Relaxed crystal structures

SrO2 (C2/c), relaxed in r2SCAN+rVV10:
{"group": "C2/c", "cell": {"a": 7.281, "b": 3.736, "c": 7.427, "beta": 119.95}, "sites": [["Sr", "4e", 0, 0.6778, 0.25], ["O", "8f", 0.2716, 0.1752, 0.4194]]}

SrO2 (Pa-3), relaxed in r2SCAN+rVV10:
{"group": "Pa-3", "cell": {"a": 5.731}, "sites": [["Sr", "4a", 0, 0, 0], ["O", "8c", 0.4247, 0.4247, 0.4247]]}

SrO2 (P3121), relaxed in r2SCAN+rVV10:
{"group": "P3_121", "cell": {"a": 3.982, "c": 9.877}, "sites": [["Sr", "3a", 0.4783, 0, "1/3"], ["O", "6c", 0.3441, 0.1475, 0.7781]]}

SrO (P63/mmc), relaxed in r2SCAN+rVV10:
{"group": "P6_3/mmc", "cell": {"a": 3.61, "c": 24.098}, "sites": [["Sr", "4f", "1/3", "2/3", 0.0619], ["Sr", "4e", 0, 0, 0.1858], ["O", "2a", 0, 0, 0], ["O", "4f", "1/3", "2/3", 0.8763], ["O", "2c", "1/3", "2/3", 0.25]]}

Sr3Y2O6 (P-3m1), relaxed in r2SCAN+rVV10:
{"group": "P-3m1", "cell": {"a": 3.641, "c": 14.725}, "sites": [["Sr", "1a", 0, 0, 0], ["Sr", "2d", "1/3", "2/3", 0.7987], ["Y", "2d", "1/3", "2/3", 0.4004], ["O", "2d", "1/3", "2/3", 0.1006], ["O", "2c", 0, 0, 0.3001], ["O", "2d", "1/3", "2/3", 0.5582]]}

Sr6Y2O9 (P-3m1), relaxed in r2SCAN+rVV10:
{"group": "P-3m1", "cell": {"a": 3.638, "c": 23.634}, "sites": [["Sr", "2d", "1/3", "2/3", 0.0628], ["Sr", "2c", 0, 0, 0.1883], ["Sr", "2d", "1/3", "2/3", 0.6862], ["Y", "2d", "1/3", "2/3", 0.4379], ["O", "1a", 0, 0, 0], ["O", "2d", "1/3", "2/3", 0.8745], ["O", "2d", "1/3", "2/3", 0.251], ["O", "2c", 0, 0, 0.3753], ["O", "2d", "1/3", "2/3", 0.5363]]}

Sr7Y2O10 (R-3m), relaxed in r2SCAN+rVV10:
{"group": "R-3m", "cell": {"a": 3.638, "c": 79.785}, "sites": [["Sr", "3a", 0, 0, 0], ["Sr", "6c", 0, 0, 0.7038], ["Sr", "6c", 0, 0, 0.4077], ["Sr", "6c", 0, 0, 0.1115], ["Y", "6c", 0, 0, 0.815], ["O", "6c", 0, 0, 0.3519], ["O", "6c", 0, 0, 0.0558], ["O", "6c", 0, 0, 0.7596], ["O", "6c", 0, 0, 0.4631], ["O", "6c", 0, 0, 0.1559]]}

Sr9Y2O12 (P-3m1), relaxed in r2SCAN+rVV10:
{"group": "P-3m1", "cell": {"a": 3.638, "c": 32.533}, "sites": [["Sr", "1a", 0, 0, 0], ["Sr", "2d", "1/3", "2/3", 0.9088], ["Sr", "2d", "1/3", "2/3", 0.1823], ["Sr", "2c", 0, 0, 0.2735], ["Sr", "2d", "1/3", "2/3", 0.6353], ["Y", "2d", "1/3", "2/3", 0.4549], ["O", "2d", "1/3", "2/3", 0.0456], ["O", "2c", 0, 0, 0.1368], ["O", "2d", "1/3", "2/3", 0.7721], ["O", "2d", "1/3", "2/3", 0.3191], ["O", "2c", 0, 0, 0.4094], ["O", "2d", "1/3", "2/3", 0.5263]]}

Sr9Y2O12 (P-3m1), relaxed in r2SCAN+rVV10:
{"group": "P-3m1", "cell": {"a": 3.638, "c": 65.058}, "sites": [["Y", "2d", "1/3", "2/3", 0.0223], ["Y", "2d", "1/3", "2/3", 0.9326], ["Sr", "2d", "1/3", "2/3", 0.1125], ["Sr", "2c", 0, 0, 0.1581], ["Sr", "2d", "1/3", "2/3", 0.7963], ["Sr", "2d", "1/3", "2/3", 0.2493], ["Sr", "2c", 0, 0, 0.2949], ["Sr", "2d", "1/3", "2/3", 0.6596], ["Sr", "2d", "1/3", "2/3", 0.386], ["Sr", "2c", 0, 0, 0.4316], ["Sr", "2d", "1/3", "2/3", 0.5228], ["O", "1a", 0, 0, 0], ["O", "2d", "1/3", "2/3", 0.9683], ["O", "2d", "1/3", "2/3", 0.058], ["O", "2c", 0, 0, 0.0901], ["O", "2d", "1/3", "2/3", 0.8647], ["O", "2d", "1/3", "2/3", 0.1809], ["O", "2c", 0, 0, 0.2265], ["O", "2d", "1/3", "2/3", 0.7279], ["O", "2d", "1/3", "2/3", 0.3176], ["O", "2c", 0, 0, 0.3632], ["O", "2d", "1/3", "2/3", 0.5912], ["O", "2d", "1/3", "2/3", 0.4544], ["O", "1b", 0, 0, 0.5]]}

Sr9Y2O12 (Cmmm), relaxed in r2SCAN+rVV10:
{"group": "Cmmm", "cell": {"a": 7.231, "b": 10.033, "c": 10.818}, "sites": [["Sr", "2b", 0.5, 0, 0], ["Sr", "4k", 0, 0, 0.3231], ["Sr", "8m", 0.25, 0.25, 0.1589], ["Sr", "4f", 0.25, 0.25, 0.5], ["Y", "4l", 0, 0.5, 0.3351], ["O", "4i", 0, 0.2621, 0], ["O", "8n", 0, 0.2618, 0.3365], ["O", "8o", 0.2802, 0, 0.1969], ["O", "4h", 0.272, 0, 0.5]]}
